Relaxed point defects in Cu3Ga3Te4Se2 (C2)

Each is one defect in a periodic cell, named by the atoms that it adds and removes. Nearby atoms may have rearranged, and its site needn't be the most stable one. Unless it was free, the lattice is the bulk crystal's, which may come from another functional.

One Se vacancy (Cu24Ga24Se15Te32, charge -2), relaxed in r2SCAN+rVV10:
95
Lattice="0 -11.7493 0 1.902 -5.8747 -11.565 17.691 2.9373 0.0205" pbc="T T T"
Te 4.486 -13.4 -11.173
Cu 12.28 -11.659 -11.21
Cu 12.287 -5.838 -11.231
Te 4.507 -7.18 -11.015
Ga 15.249 -9.004 -10.828
Ga 15.085 -14.708 -10.708
Te 7.593 -16.084 -10.608
Te 7.521 -10.231 -10.633
Ga 18.054 -5.918 -10.334
Te 10.512 -13.193 -10.192
Ga 18.763 -12.616 -10.19
Te 10.514 -7.353 -10.196
Cu 2.932 -11.866 -9.885
Cu 2.683 -5.667 -9.786
Se 13.464 -10.29 -9.625
Se 13.413 -4.435 -9.633
Cu 5.92 -14.535 -9.412
Cu 5.874 -8.66 -9.401
Te 16.282 -13.181 -9.031
Te 16.313 -7.372 -9.046
Ga 8.73 -11.78 -8.866
Ga 8.759 -5.924 -8.87
Se 19.095 -10.389 -8.648
Se 19.08 -4.448 -8.615
Ga 11.804 -8.881 -8.501
Ga 11.78 -2.995 -8.487
Te 4.218 -10.297 -8.338
Te 4.256 -4.361 -8.27
Cu 14.55 -11.663 -7.972
Cu 14.567 -5.819 -8.025
Se 7.101 -7.359 -7.751
Se 7.095 -13.228 -7.742
Cu 17.662 -8.837 -7.432
Cu 17.577 -2.903 -7.425
Te 10.023 -10.261 -7.152
Te 10.023 -4.398 -7.138
Ga 2.522 -14.613 -6.978
Ga 2.509 -8.854 -6.984
Te 12.907 -13.153 -6.708
Te 12.923 -7.287 -6.721
Ga 5.482 -11.768 -6.581
Ga 5.484 -5.917 -6.574
Te 15.869 -10.274 -6.293
Te 15.817 -4.382 -6.337
Cu 8.29 -8.696 -6.131
Cu 8.281 -2.829 -6.129
Se 18.626 -7.355 -5.759
Se 0.979 -4.406 -5.81
Cu 11.295 -11.637 -5.413
Cu 11.318 -5.768 -5.403
Te 3.746 -7.328 -5.251
Te 3.78 -13.187 -5.214
Ga 14.129 -8.851 -4.976
Ga 14.115 -2.966 -4.964
Te 6.678 -10.21 -4.826
Te 6.671 -4.347 -4.815
Ga 17.098 -5.804 -4.579
Ga 17.093 -0.06 -4.563
Te 9.573 -7.334 -4.392
Te 9.563 -1.457 -4.394
Cu 2.032 -11.698 -4.128
Cu 1.975 -5.85 -4.147
Se 12.499 -10.297 -3.807
Se 12.5 -4.421 -3.793
Cu 5.022 -8.739 -3.549
Cu 5.027 -2.874 -3.521
Te 15.362 -7.291 -3.27
Te 15.381 -1.493 -3.207
Ga 7.79 -11.817 -3.049
Se 0.514 -7.366 -2.973
Ga 7.801 -5.942 -3.041
Se 0.549 -1.53 -2.949
Ga 10.843 -8.869 -2.677
Ga 10.851 -2.98 -2.679
Te 3.26 -10.225 -2.49
Te 3.286 -4.413 -2.486
Cu 13.689 0.112 -2.169
Cu 13.692 -5.726 -2.126
Cu 16.728 -8.856 -1.866
Se 6.146 -7.36 -1.917
Se 6.139 -1.484 -1.9
Cu 16.656 -3.07 -1.646
Te 9.087 -10.29 -1.349
Te 9.078 -4.392 -1.35
Ga 0.854 -9.408 -1.235
Ga 1.543 -2.971 -1.176
Te 12.007 -7.279 -0.937
Te 12.065 -1.448 -0.912
Ga 4.462 -0.004 -0.818
Ga 4.381 -6.043 -0.729
Te 15.012 1.562 -0.497
Te 15.146 -4.643 -0.355
Cu 7.342 -8.732 -0.332
Cu 7.303 -2.878 -0.32
Se 17.685 -1.523 0.021

One Se vacancy (Cu24Ga24Se15Te32, charge -1, atomic moments summing to 0.7 μB), relaxed in r2SCAN+rVV10:
95
Lattice="0 -11.7493 0 1.902 -5.8747 -11.565 17.691 2.9373 0.0205" pbc="T T T"
Cu 12.263 -11.663 -11.219
Cu 12.308 -5.829 -11.223
Te 4.613 -13.259 -11.078
Te 4.497 -7.172 -11.023
Ga 15.222 -9.014 -10.801
Ga 15.067 -14.689 -10.7
Te 7.604 -16.085 -10.605
Te 7.555 -10.19 -10.614
Ga 18.767 -12.472 -10.37
Ga 18.043 -5.939 -10.313
Te 10.508 -13.198 -10.189
Te 10.537 -7.342 -10.186
Cu 2.907 -11.82 -9.86
Cu 2.65 -5.604 -9.902
Se 13.449 -10.312 -9.62
Se 13.424 -4.431 -9.614
Cu 5.952 -14.565 -9.361
Cu 5.868 -8.641 -9.405
Te 16.359 -13.186 -9.061
Te 16.305 -7.392 -9.026
Ga 8.737 -11.782 -8.86
Ga 8.763 -5.933 -8.863
Se 19.102 -10.407 -8.679
Se 19.083 -4.421 -8.656
Ga 11.797 -8.892 -8.485
Ga 11.774 -3.004 -8.484
Te 4.222 -10.27 -8.326
Te 4.218 -4.368 -8.301
Cu 14.587 -11.689 -8.007
Cu 14.567 -5.83 -8.01
Se 7.102 -13.219 -7.719
Se 7.092 -7.358 -7.745
Cu 17.661 -8.86 -7.436
Cu 17.564 -2.944 -7.428
Te 10.01 -10.266 -7.136
Te 10.02 -4.404 -7.13
Ga 2.509 -14.627 -6.982
Ga 2.505 -8.822 -7.002
Te 12.937 -13.165 -6.726
Te 12.927 -7.298 -6.71
Ga 5.477 -11.761 -6.576
Ga 5.476 -5.911 -6.583
Te 15.872 -10.296 -6.296
Te 15.835 -4.417 -6.309
Cu 8.264 -8.703 -6.121
Cu 8.291 -2.826 -6.118
Se 18.638 -7.353 -5.78
Se 0.974 -4.439 -5.821
Cu 11.314 -11.655 -5.433
Cu 11.318 -5.78 -5.404
Te 3.767 -13.184 -5.22
Te 3.734 -7.324 -5.246
Ga 14.139 -8.862 -4.969
Ga 14.112 -2.989 -4.967
Te 6.649 -10.206 -4.799
Te 6.663 -4.339 -4.826
Ga 17.086 -0.104 -4.582
Ga 17.124 -5.843 -4.546
Te 9.57 -7.342 -4.399
Te 9.582 -1.463 -4.39
Cu 2.021 -11.694 -4.132
Cu 1.984 -5.842 -4.131
Se 12.496 -10.306 -3.818
Se 12.501 -4.439 -3.792
Cu 4.98 -8.739 -3.527
Cu 5.034 -2.858 -3.53
Te 15.38 -7.314 -3.237
Te 15.357 -1.504 -3.213
Ga 7.806 -11.815 -3.052
Ga 7.805 -5.943 -3.061
Se 0.56 -1.577 -2.986
Se 0.514 -7.347 -2.93
Ga 10.841 -8.879 -2.685
Ga 10.842 -3.01 -2.677
Te 3.186 -10.209 -2.457
Te 3.297 -4.4 -2.491
Cu 13.632 0.067 -2.188
Cu 13.686 -5.748 -2.123
Cu 16.505 -9.174 -2.022
Se 6.154 -7.362 -1.925
Se 6.134 -1.466 -1.904
Cu 16.648 -3.045 -1.641
Te 9.053 -4.396 -1.352
Te 9.094 -10.295 -1.343
Ga 1.544 -2.977 -1.174
Ga 1.122 -9.039 -1.036
Te 11.995 -7.283 -0.942
Te 12.046 -1.485 -0.907
Ga 4.48 -5.962 -0.753
Ga 4.464 0.005 -0.807
Te 14.908 1.471 -0.464
Te 15.134 -4.631 -0.368
Cu 7.348 -8.733 -0.337
Cu 7.319 -2.841 -0.32
Se 17.677 -1.523 0.021

One Te vacancy (Cu24Ga24Se16Te31, charge +2), relaxed in r2SCAN+rVV10:
95
Lattice="0 -11.7493 0 1.902 -5.8747 -11.565 17.691 2.9373 0.0205" pbc="T T T"
Se 19.555 -13.276 -11.441
Cu 12.28 -11.659 -11.22
Cu 12.257 -5.783 -11.226
Te 4.687 -7.362 -11.012
Ga 15.048 -14.748 -10.784
Ga 15.023 -8.857 -10.769
Te 7.65 -16.074 -10.63
Te 7.669 -10.188 -10.521
Ga 17.929 -11.763 -10.324
Ga 17.991 -5.921 -10.344
Te 10.562 -13.228 -10.201
Te 10.542 -7.349 -10.199
Cu 2.917 -5.971 -9.862
Cu 2.56 -11.547 -9.671
Se 13.432 -10.318 -9.605
Se 13.428 -4.441 -9.628
Cu 5.975 -8.727 -9.307
Cu 6.23 -14.872 -8.965
Te 16.275 -13.261 -9.013
Te 16.29 -7.377 -9.026
Ga 8.799 -5.948 -8.851
Ga 8.855 -11.853 -8.819
Se 19.089 -4.476 -8.653
Se 19.093 -10.375 -8.649
Ga 11.79 -8.89 -8.481
Ga 11.792 -3.026 -8.479
Te 4.283 -10.347 -8.324
Te 4.206 -4.405 -8.329
Cu 14.568 -11.688 -7.979
Cu 14.559 -5.818 -8.02
Se 7.137 -13.174 -7.675
Se 7.121 -7.349 -7.718
Cu 17.653 -8.827 -7.44
Cu 17.632 -2.96 -7.42
Te 10.031 -10.268 -7.126
Te 10.027 -4.408 -7.137
Ga 2.501 -14.729 -6.96
Ga 2.518 -8.88 -7.037
Te 12.907 -13.162 -6.727
Te 12.929 -7.294 -6.731
Ga 5.489 -5.909 -6.584
Ga 5.475 -11.793 -6.5
Te 15.875 -10.277 -6.313
Te 15.827 -4.393 -6.345
Cu 8.288 -8.717 -6.124
Cu 8.291 -2.854 -6.125
Se 0.966 -10.32 -5.788
Se 18.626 -1.504 -5.752
Cu 11.3 -11.667 -5.422
Cu 11.331 -5.781 -5.439
Te 3.736 -7.36 -5.299
Te 3.725 -13.237 -5.205
Ga 14.097 -8.886 -5.002
Ga 14.093 -2.98 -4.992
Te 6.687 -10.217 -4.796
Te 6.672 -4.354 -4.826
Ga 17.014 -5.937 -4.648
Ga 17.069 -0.021 -4.549
Te 9.618 -7.366 -4.438
Te 9.573 -1.48 -4.41
Cu 1.931 -5.975 -4.188
Cu 1.986 -11.729 -4.084
Se 12.491 -10.328 -3.833
Se 12.486 -4.433 -3.834
Cu 5.054 -8.685 -3.595
Cu 4.985 -2.949 -3.52
Te 15.347 -7.374 -3.26
Te 15.357 -1.489 -3.249
Ga 7.82 -11.851 -3.058
Ga 7.903 -5.939 -3.116
Se 18.091 -4.473 -2.914
Se 0.489 -1.505 -2.879
Ga 10.844 -8.905 -2.709
Ga 10.841 -3.007 -2.705
Te 3.361 -10.25 -2.495
Te 3.209 -4.513 -2.517
Cu 13.617 -5.825 -2.229
Cu 13.632 0.06 -2.208
Se 6.21 -7.353 -1.954
Se 6.133 -1.516 -1.937
Ga 1.214 -9.225 -1.571
Cu 16.71 -8.79 -1.635
Cu 16.64 -2.974 -1.645
Te 9.07 -10.287 -1.373
Te 9.086 -4.405 -1.363
Ga 1.548 -2.962 -1.19
Te 11.972 -7.299 -0.957
Te 11.97 -1.406 -0.95
Ga 4.88 -5.639 -0.939
Ga 4.545 -0.079 -0.74
Te 14.871 -4.406 -0.531
Te 14.92 1.475 -0.537
Cu 7.383 -8.702 -0.353
Cu 7.358 -2.843 -0.351
Se 17.673 -1.52 0.002

One Te vacancy (Cu24Ga24Se16Te31, charge -2), loosely relaxed in r2SCAN+rVV10:
95
Lattice="0 -11.7493 0 1.902 -5.8747 -11.565 17.691 2.9373 0.0205" pbc="T T T"
Se 1.928 -16.149 -11.494
Se 1.935 -10.286 -11.538
Cu 12.247 -11.66 -11.192
Cu 12.255 -5.778 -11.216
Te 4.718 -13.43 -10.861
Te 4.596 -7.134 -10.9
Ga 15.072 -8.835 -10.76
Ga 15.073 -14.728 -10.745
Te 7.605 -16.125 -10.559
Te 7.584 -10.232 -10.568
Ga 18.029 -11.696 -10.342
Ga 18.095 -5.868 -10.275
Te 10.5 -13.215 -10.169
Te 10.551 -7.378 -10.208
Cu 2.953 -11.817 -9.915
Se 13.455 -10.31 -9.599
Se 13.43 -4.43 -9.599
Cu 2.926 -5.377 -9.418
Cu 5.93 -8.68 -9.345
Cu 5.794 -15.174 -8.956
Te 16.334 -13.226 -9.019
Te 16.333 -7.347 -9.006
Ga 8.773 -6.037 -8.854
Ga 8.684 -11.877 -8.811
Se 19.111 -10.318 -8.686
Se 1.491 -7.31 -8.639
Ga 11.763 -8.925 -8.473
Ga 11.75 -3.026 -8.461
Te 4.236 -10.298 -8.284
Cu 14.6 -11.688 -7.962
Cu 14.568 -5.826 -7.976
Ga 2.661 -15.359 -7.673
Se 7.025 -13.339 -7.715
Se 7.103 -7.332 -7.721
Cu 17.68 -8.823 -7.407
Cu 17.639 -2.948 -7.366
Ga 5.507 -5.274 -7.301
Te 9.98 -10.303 -7.128
Te 9.983 -4.419 -7.141
Ga 2.596 -8.749 -6.927
Te 12.919 -13.169 -6.711
Te 12.908 -7.316 -6.711
Ga 5.384 -11.904 -6.525
Te 15.903 -10.282 -6.273
Te 15.862 -4.433 -6.275
Cu 8.238 -8.729 -6.123
Cu 8.251 -2.859 -6.067
Se 1.026 -10.283 -5.774
Se 0.993 -4.464 -5.744
Te 3.638 -13.518 -5.527
Te 3.907 -7.054 -5.493
Cu 11.295 -11.658 -5.411
Cu 11.274 -5.803 -5.431
Ga 14.132 -8.87 -4.968
Ga 14.117 -2.993 -4.968
Te 6.602 -10.254 -4.847
Te 6.613 -4.38 -4.839
Ga 17.164 -0.078 -4.554
Ga 17.147 -5.912 -4.527
Te 9.534 -7.359 -4.397
Te 9.554 -1.462 -4.388
Cu 2.072 -11.918 -4.223
Cu 2.057 -5.919 -4.127
Se 12.481 -10.304 -3.807
Se 12.458 -4.435 -3.834
Cu 4.963 -8.606 -3.704
Cu 4.949 -2.872 -3.616
Te 15.392 -7.362 -3.219
Te 15.372 -1.482 -3.239
Ga 7.744 -11.831 -3.069
Ga 7.74 -5.93 -3.096
Se 0.538 -7.369 -2.874
Se 0.51 -1.506 -2.873
Ga 10.787 -8.897 -2.692
Ga 10.791 -3.023 -2.688
Te 3.313 -10.295 -2.625
Te 3.281 -4.442 -2.407
Cu 13.61 -5.827 -2.226
Cu 13.648 0.069 -2.195
Se 6.112 -7.382 -1.937
Se 6.088 -1.517 -1.946
Cu 16.732 -8.821 -1.584
Cu 16.719 -2.942 -1.627
Te 9.037 -4.428 -1.352
Te 9.015 -10.291 -1.345
Ga 1.596 -8.875 -1.214
Ga 1.593 -2.893 -1.119
Te 11.957 -7.302 -0.935
Te 11.969 -1.409 -0.95
Ga 4.509 -0.019 -0.786
Ga 4.495 -6.007 -0.667
Te 14.89 -4.386 -0.557
Te 14.933 1.466 -0.492
Cu 7.29 -8.713 -0.318
Cu 7.294 -2.862 -0.341

One Te vacancy (Cu24Ga24Se16Te31, charge -1, atomic moments summing to 0.8 μB), loosely relaxed in r2SCAN+rVV10:
95
Lattice="0 -11.7493 0 1.902 -5.8747 -11.565 17.691 2.9373 0.0205" pbc="T T T"
Se 1.934 -10.278 -11.54
Se 1.996 -16.179 -11.418
Cu 12.224 -11.654 -11.215
Cu 12.268 -5.784 -11.225
Te 4.698 -13.42 -10.87
Te 4.62 -7.16 -10.909
Ga 15.081 -8.833 -10.767
Ga 15.07 -14.728 -10.75
Te 7.598 -10.247 -10.58
Te 7.476 -16.095 -10.477
Ga 18.038 -11.736 -10.347
Ga 18.124 -5.826 -10.274
Te 10.497 -13.223 -10.175
Te 10.54 -7.362 -10.213
Cu 2.941 -11.804 -9.925
Se 13.44 -10.3 -9.621
Se 13.438 -4.438 -9.601
Cu 5.946 -8.715 -9.361
Cu 3.353 -5.247 -9.238
Te 16.327 -13.227 -9.017
Te 16.356 -7.328 -9.019
Cu 5.284 -15.424 -8.925
Ga 8.766 -6.005 -8.857
Ga 8.673 -11.904 -8.815
Se 19.102 -10.301 -8.695
Se 1.553 -7.26 -8.642
Ga 11.754 -8.918 -8.476
Ga 11.759 -3.029 -8.469
Te 4.234 -10.299 -8.291
Cu 14.584 -11.679 -7.985
Cu 14.58 -5.825 -7.973
Se 6.974 -13.357 -7.755
Se 7.117 -7.374 -7.739
Ga 2.81 -15.077 -7.594
Cu 17.662 -8.814 -7.403
Cu 17.661 -2.946 -7.382
Ga 5.377 -5.565 -7.214
Te 9.977 -10.319 -7.14
Te 9.99 -4.416 -7.136
Ga 2.564 -8.772 -6.958
Te 12.912 -13.162 -6.719
Te 12.917 -7.316 -6.711
Ga 5.427 -11.874 -6.542
Te 15.887 -10.279 -6.286
Te 15.879 -4.417 -6.286
Cu 8.26 -8.743 -6.117
Cu 8.235 -2.841 -6.113
Se 1.006 -10.277 -5.778
Se 1.083 -4.425 -5.846
Te 3.662 -13.435 -5.474
Cu 11.289 -11.66 -5.407
Te 3.872 -7.14 -5.435
Cu 11.288 -5.801 -5.431
Ga 14.124 -8.872 -4.95
Ga 14.123 -2.981 -4.979
Te 6.575 -4.382 -4.932
Te 6.626 -10.258 -4.841
Ga 17.213 -0.064 -4.605
Ga 17.131 -5.899 -4.524
Te 9.543 -7.359 -4.404
Te 9.539 -1.47 -4.401
Cu 2.033 -11.873 -4.204
Cu 2.037 -5.886 -4.157
Se 12.465 -10.304 -3.795
Se 12.477 -4.435 -3.839
Cu 4.992 -8.654 -3.661
Cu 4.966 -2.891 -3.617
Te 15.414 -1.466 -3.271
Te 15.403 -7.362 -3.201
Ga 7.753 -11.841 -3.059
Ga 7.715 -5.939 -3.149
Se 0.538 -7.357 -2.877
Se 0.508 -1.502 -2.879
Ga 10.769 -8.894 -2.669
Ga 10.799 -3.026 -2.705
Te 3.307 -10.293 -2.612
Te 3.279 -4.443 -2.418
Cu 13.616 -5.826 -2.22
Cu 13.671 0.068 -2.209
Se 6.118 -7.386 -1.934
Se 6.087 -1.52 -1.939
Cu 16.713 -2.932 -1.632
Cu 16.76 -8.797 -1.544
Te 9.016 -4.43 -1.4
Te 8.983 -10.294 -1.321
Ga 1.579 -8.873 -1.212
Ga 1.586 -2.897 -1.135
Te 11.983 -1.412 -0.969
Te 11.953 -7.293 -0.933
Ga 4.515 -0.015 -0.78
Ga 4.501 -6.008 -0.677
Te 14.909 -4.392 -0.553
Te 14.942 1.476 -0.495
Cu 7.228 -8.743 -0.266
Cu 7.307 -2.864 -0.342

One Cu vacancy (Cu23Ga24Se16Te32, charge -1), relaxed in r2SCAN+rVV10:
95
Lattice="0 -11.7493 0 1.902 -5.8747 -11.565 17.691 2.9373 0.0205" pbc="T T T"
Se 1.98 -16.147 -11.557
Se 1.907 -10.308 -11.558
Cu 12.249 -11.664 -11.211
Cu 12.259 -5.785 -11.212
Te 4.7 -13.23 -11.041
Te 4.565 -7.232 -10.986
Ga 15.078 -14.738 -10.764
Ga 15.067 -8.867 -10.766
Te 7.612 -16.112 -10.607
Te 7.593 -10.205 -10.6
Ga 18.088 -11.797 -10.366
Ga 18.065 -5.909 -10.272
Te 10.51 -13.216 -10.187
Te 10.531 -7.348 -10.188
Cu 2.934 -11.779 -9.909
Se 13.44 -10.32 -9.611
Se 13.438 -4.432 -9.61
Cu 5.909 -8.691 -9.398
Cu 5.905 -14.694 -9.305
Te 16.347 -13.245 -9.032
Te 16.299 -7.374 -9.016
Ga 8.729 -11.829 -8.853
Ga 8.754 -5.955 -8.852
Se 1.433 -13.257 -8.679
Se 1.484 -7.427 -8.653
Ga 11.779 -8.901 -8.482
Ga 11.776 -3.015 -8.484
Te 4.142 -4.541 -8.407
Te 4.242 -10.297 -8.298
Cu 14.598 -11.709 -7.999
Cu 14.572 -5.817 -7.984
Se 7.078 -13.269 -7.734
Se 7.086 -7.362 -7.732
Cu 17.635 -8.843 -7.416
Cu 17.676 -3.004 -7.442
Ga 2.566 -14.753 -7.05
Te 10.004 -10.286 -7.144
Te 10.014 -4.406 -7.142
Ga 2.482 -8.87 -6.983
Te 12.925 -13.171 -6.726
Te 12.918 -7.303 -6.718
Ga 5.475 -11.805 -6.567
Ga 5.437 -5.89 -6.61
Te 15.863 -10.297 -6.292
Te 15.87 -4.414 -6.304
Cu 8.278 -8.708 -6.135
Cu 8.279 -2.844 -6.124
Se 0.946 -10.337 -5.752
Se 0.963 -4.421 -5.804
Cu 11.305 -11.662 -5.43
Cu 11.303 -5.787 -5.43
Te 3.728 -13.237 -5.265
Te 3.742 -7.357 -5.248
Ga 14.122 -8.864 -4.977
Ga 14.122 -2.991 -4.986
Te 6.679 -10.236 -4.83
Te 6.655 -4.357 -4.839
Ga 17.083 -5.915 -4.541
Ga 17.109 -0.037 -4.539
Te 9.571 -7.348 -4.408
Te 9.569 -1.472 -4.405
Cu 1.981 -5.883 -4.152
Cu 1.975 -11.794 -4.099
Se 12.49 -10.314 -3.824
Se 12.487 -4.436 -3.83
Cu 5.033 -8.752 -3.559
Cu 5.013 -2.882 -3.559
Te 15.36 -7.369 -3.222
Te 15.361 -1.487 -3.241
Ga 7.8 -11.831 -3.058
Ga 7.803 -5.946 -3.078
Se 0.482 -7.359 -2.921
Se 0.478 -1.517 -2.869
Ga 10.829 -8.894 -2.7
Ga 10.831 -3.014 -2.699
Te 3.305 -10.3 -2.524
Te 3.279 -4.421 -2.51
Cu 13.624 -5.817 -2.202
Cu 13.647 0.074 -2.189
Se 6.158 -7.365 -1.937
Se 6.141 -1.501 -1.934
Cu 16.719 -8.794 -1.587
Cu 16.688 -2.958 -1.633
Te 9.061 -10.281 -1.356
Te 9.061 -4.405 -1.362
Ga 1.548 -8.83 -1.246
Ga 1.595 -2.947 -1.159
Te 11.966 -7.298 -0.938
Te 11.977 -1.414 -0.942
Ga 4.529 -5.918 -0.777
Ga 4.487 -0.091 -0.751
Te 14.914 -4.413 -0.516
Te 14.943 1.462 -0.49
Cu 7.325 -8.726 -0.331
Cu 7.328 -2.847 -0.331

One Ga vacancy (Cu24Ga23Se16Te32, charge -3), relaxed in r2SCAN+rVV10:
95
Lattice="0 -11.7493 0 1.902 -5.8747 -11.565 17.691 2.9373 0.0205" pbc="T T T"
Se 1.914 -16.174 -11.561
Cu 12.164 -11.747 -11.158
Cu 12.244 -5.786 -11.211
Te 4.741 -13.213 -11.031
Te 4.711 -7.373 -11.024
Ga 15.014 -14.744 -10.778
Ga 14.999 -8.886 -10.748
Te 7.638 -16.072 -10.587
Te 7.787 -10.374 -10.471
Ga 18.034 -11.79 -10.319
Ga 18.038 -5.922 -10.332
Te 10.53 -7.357 -10.183
Te 10.344 -13.081 -10.032
Cu 2.962 -11.777 -9.903
Cu 2.935 -5.919 -9.916
Se 13.383 -10.31 -9.6
Se 13.443 -4.452 -9.602
Cu 6.083 -8.826 -9.414
Cu 6.005 -14.589 -9.244
Te 16.286 -13.243 -9.032
Te 16.307 -7.383 -9.032
Ga 8.782 -5.952 -8.841
Se 1.44 -13.261 -8.675
Se 1.431 -7.397 -8.678
Ga 11.693 -2.958 -8.641
Ga 11.655 -8.95 -8.381
Te 4.298 -10.319 -8.294
Te 4.244 -4.438 -8.311
Cu 14.535 -11.695 -7.988
Cu 14.594 -5.819 -7.983
Se 7.195 -13.157 -7.779
Se 7.124 -7.4 -7.73
Cu 17.631 -8.847 -7.414
Cu 17.629 -2.963 -7.433
Te 9.907 -10.43 -7.322
Te 10.027 -4.39 -7.149
Ga 2.536 -14.731 -6.992
Ga 2.56 -8.878 -7.02
Te 12.856 -13.179 -6.754
Te 12.916 -7.278 -6.74
Ga 5.577 -11.933 -6.604
Ga 5.531 -5.933 -6.573
Te 15.844 -10.288 -6.293
Te 15.865 -4.405 -6.287
Cu 8.374 -8.793 -6.167
Cu 8.237 -2.807 -6.182
Se 0.959 -10.307 -5.783
Se 18.634 -1.495 -5.768
Cu 11.248 -11.562 -5.504
Cu 11.291 -5.786 -5.434
Te 3.748 -7.356 -5.261
Te 3.72 -13.221 -5.243
Ga 14.065 -8.855 -4.997
Ga 14.061 -2.968 -5.027
Te 6.667 -10.239 -4.86
Te 6.7 -4.361 -4.82
Ga 17.087 -5.914 -4.545
Ga 17.076 -0.036 -4.542
Te 9.556 -7.353 -4.42
Te 9.577 -1.456 -4.444
Cu 1.967 -11.771 -4.113
Cu 1.973 -5.909 -4.138
Se 12.469 -10.317 -3.83
Se 12.479 -4.432 -3.825
Cu 5.044 -8.759 -3.558
Cu 5.028 -2.885 -3.563
Te 15.341 -1.501 -3.254
Te 15.348 -7.368 -3.248
Ga 7.813 -11.812 -3.091
Ga 7.805 -5.972 -3.034
Se 0.478 -7.386 -2.892
Se 18.158 1.428 -2.863
Ga 10.798 -8.894 -2.705
Ga 10.772 -3.025 -2.718
Te 3.298 -10.304 -2.509
Te 3.289 -4.444 -2.532
Cu 13.613 -5.818 -2.198
Cu 13.614 0.058 -2.205
Se 6.138 -7.369 -1.915
Se 6.165 -1.493 -1.944
Cu 16.674 -8.824 -1.628
Cu 16.672 -2.96 -1.636
Te 9.042 -10.271 -1.346
Te 9.046 -4.407 -1.325
Ga 1.601 -8.821 -1.192
Ga 1.592 -2.98 -1.223
Te 11.95 -1.432 -0.955
Te 11.938 -7.282 -0.945
Ga 4.63 -5.797 -0.693
Ga 4.574 -0.045 -0.749
Te 14.899 -4.407 -0.499
Te 14.904 1.466 -0.507
Cu 7.399 -8.636 -0.266
Cu 7.247 -2.876 -0.289
Se 0.014 -4.438 -0.001

One Ga vacancy (Cu24Ga23Se16Te32, charge -2, atomic moments summing to 0.8 μB), loosely relaxed in r2SCAN+rVV10:
95
Lattice="0 -11.7493 0 1.902 -5.8747 -11.565 17.691 2.9373 0.0205" pbc="T T T"
Cu 12.178 -11.724 -11.172
Cu 12.237 -5.793 -11.216
Te 4.729 -13.216 -11.028
Te 4.714 -7.37 -11.025
Ga 15.026 -14.743 -10.778
Ga 15.004 -8.877 -10.751
Te 7.627 -16.088 -10.587
Te 7.756 -10.332 -10.487
Ga 18.035 -11.792 -10.323
Ga 18.035 -5.922 -10.333
Te 10.53 -7.365 -10.175
Te 10.383 -13.087 -10.049
Cu 2.951 -11.777 -9.906
Cu 2.934 -5.922 -9.917
Se 13.389 -10.307 -9.6
Se 13.44 -4.452 -9.618
Cu 6.063 -8.812 -9.401
Cu 5.99 -14.599 -9.253
Te 16.29 -13.245 -9.025
Te 16.301 -7.378 -9.027
Ga 8.784 -5.949 -8.842
Se 1.438 -13.263 -8.673
Se 1.433 -7.398 -8.675
Ga 11.72 -2.968 -8.634
Ga 11.68 -8.943 -8.377
Te 4.289 -10.321 -8.3
Te 4.245 -4.447 -8.31
Cu 14.539 -11.694 -7.988
Cu 14.576 -5.821 -7.99
Se 7.181 -13.176 -7.788
Se 7.121 -7.386 -7.727
Cu 17.631 -8.846 -7.414
Cu 17.629 -2.968 -7.426
Te 9.92 -10.426 -7.292
Te 10.026 -4.379 -7.157
Ga 2.534 -14.733 -6.994
Ga 2.562 -8.872 -7.012
Te 12.869 -13.186 -6.752
Te 12.908 -7.282 -6.728
Ga 5.571 -11.926 -6.614
Ga 5.528 -5.926 -6.566
Te 15.846 -10.289 -6.291
Te 15.854 -4.412 -6.295
Cu 8.348 -8.803 -6.169
Cu 8.241 -2.803 -6.178
Se 0.961 -10.307 -5.783
Se 0.95 -4.438 -5.782
Cu 11.256 -11.594 -5.491
Cu 11.282 -5.781 -5.438
Te 3.755 -7.347 -5.251
Te 3.73 -13.222 -5.25
Ga 14.075 -8.852 -4.991
Ga 14.066 -2.975 -5.022
Te 6.662 -10.256 -4.843
Te 6.698 -4.348 -4.824
Ga 17.086 -5.912 -4.546
Ga 17.081 -0.037 -4.54
Te 9.565 -7.369 -4.439
Te 9.562 -1.458 -4.427
Cu 1.975 -11.774 -4.121
Cu 1.98 -5.904 -4.127
Se 12.457 -10.309 -3.838
Se 12.47 -4.433 -3.828
Cu 5.047 -8.756 -3.551
Cu 5.021 -2.886 -3.566
Te 15.337 -1.498 -3.252
Te 15.347 -7.365 -3.24
Ga 7.811 -11.811 -3.065
Ga 7.812 -5.967 -3.06
Se 0.479 -7.385 -2.892
Se 0.477 -1.507 -2.885
Ga 10.801 -8.888 -2.699
Ga 10.782 -3.02 -2.717
Te 3.308 -10.313 -2.513
Te 3.306 -4.447 -2.518
Cu 13.607 -5.817 -2.201
Cu 13.606 0.061 -2.217
Se 6.147 -7.353 -1.922
Se 6.161 -1.506 -1.943
Cu 16.679 -8.829 -1.628
Cu 16.669 -2.961 -1.637
Te 9.039 -10.253 -1.326
Te 9.047 -4.405 -1.346
Ga 1.603 -8.824 -1.2
Ga 1.593 -2.981 -1.224
Te 11.947 -1.427 -0.956
Te 11.937 -7.281 -0.937
Ga 4.574 -0.054 -0.754
Ga 4.621 -5.814 -0.684
Te 14.893 -4.41 -0.503
Te 14.902 1.462 -0.518
Cu 7.372 -8.637 -0.262
Cu 7.269 -2.868 -0.299
Se 0.018 -10.301 0.001
Se 0.011 -4.436 -0.004
